Relaxed crystal structures

RbTlCa2F6 (Fm-3m), relaxed in r2SCAN:
{"group": "Fm-3m", "cell": {"a": 8.892}, "sites": [["Rb", "4a", 0, 0, 0], ["Tl", "4b", 0.5, 0.5, 0.5], ["Ca", "8c", 0.25, 0.25, 0.25], ["F", "24d", 0, 0.25, 0.25]]}

NaTlF4 (I41/amd), relaxed in r2SCAN:
{"group": "I4_1/amd", "origin": 2, "cell": {"a": 5.391, "c": 10.626}, "sites": [["Na", "4a", 0, 0.75, 0.125], ["Tl", "4b", 0, 0.25, 0.375], ["F", "16f", 0.264, 0, 0]]}

TlBiF4 (I41/amd), relaxed in r2SCAN:
{"group": "I4_1/amd", "origin": 2, "cell": {"a": 6.154, "c": 11.045}, "sites": [["Tl", "4a", 0, 0.75, 0.125], ["Bi", "4b", 0, 0.25, 0.375], ["F", "16f", 0.2993, 0, 0]]}

KTlF4 (I41/amd), relaxed in r2SCAN:
{"group": "I4_1/amd", "origin": 2, "cell": {"a": 5.79, "c": 10.651}, "sites": [["K", "4a", 0, 0.75, 0.125], ["Tl", "4b", 0, 0.25, 0.375], ["F", "16f", 0.2894, 0, 0]]}

TlYF6 (P21/m), relaxed in r2SCAN:
{"group": "P2_1/m", "cell": {"a": 6.156, "b": 6.903, "c": 4.605, "beta": 90.82}, "sites": [["Y", "2e", 0.3665, 0.25, 0.0471], ["Tl", "2e", 0.8667, 0.25, 0.4549], ["F", "2e", 0.5273, 0.25, 0.6026], ["F", "2e", 0.0315, 0.25, 0.8752], ["F", "4f", 0.1617, 0.0667, 0.3536], ["F", "4f", 0.6658, 0.0632, 0.1393]]}

TlSrF5 (P4/mmm), relaxed in r2SCAN:
{"group": "P4/mmm", "cell": {"a": 3.753, "c": 6.403}, "sites": [["Tl", "1a", 0, 0, 0], ["Sr", "1d", 0.5, 0.5, 0.5], ["F", "4i", 0, 0.5, 0.1993], ["F", "1b", 0, 0, 0.5]]}

TlCaF5 (P4/mmm), relaxed in r2SCAN:
{"group": "P4/mmm", "cell": {"a": 3.705, "c": 6.177}, "sites": [["Tl", "1a", 0, 0, 0], ["Ca", "1d", 0.5, 0.5, 0.5], ["F", "4i", 0, 0.5, 0.2084], ["F", "1b", 0, 0, 0.5]]}

TlCaF5 (P4/nbm), relaxed in r2SCAN:
{"group": "P4/nbm", "origin": 2, "cell": {"a": 5.21, "c": 6.217}, "sites": [["Tl", "2a", 0.25, 0.25, 0], ["Ca", "2d", 0.75, 0.25, 0.5], ["F", "2b", 0.25, 0.25, 0.5], ["F", "8m", 0.0655, 0.9345, 0.1942]]}

LiTlF4 (I41/a), relaxed in r2SCAN:
{"group": "I4_1/a", "origin": 1, "cell": {"a": 5.151, "c": 10.649}, "sites": [["Li", "4a", 0, 0, 0], ["Tl", "4b", 0, 0, 0.5], ["F", "16f", 0.2766, 0.1686, 0.0814]]}

TlAgF4 (I41/amd), relaxed in r2SCAN:
{"group": "I4_1/amd", "origin": 2, "cell": {"a": 5.593, "c": 10.709}, "sites": [["Ag", "4a", 0, 0.75, 0.125], ["Tl", "4b", 0, 0.25, 0.375], ["F", "16f", 0.277, 0, 0]]}
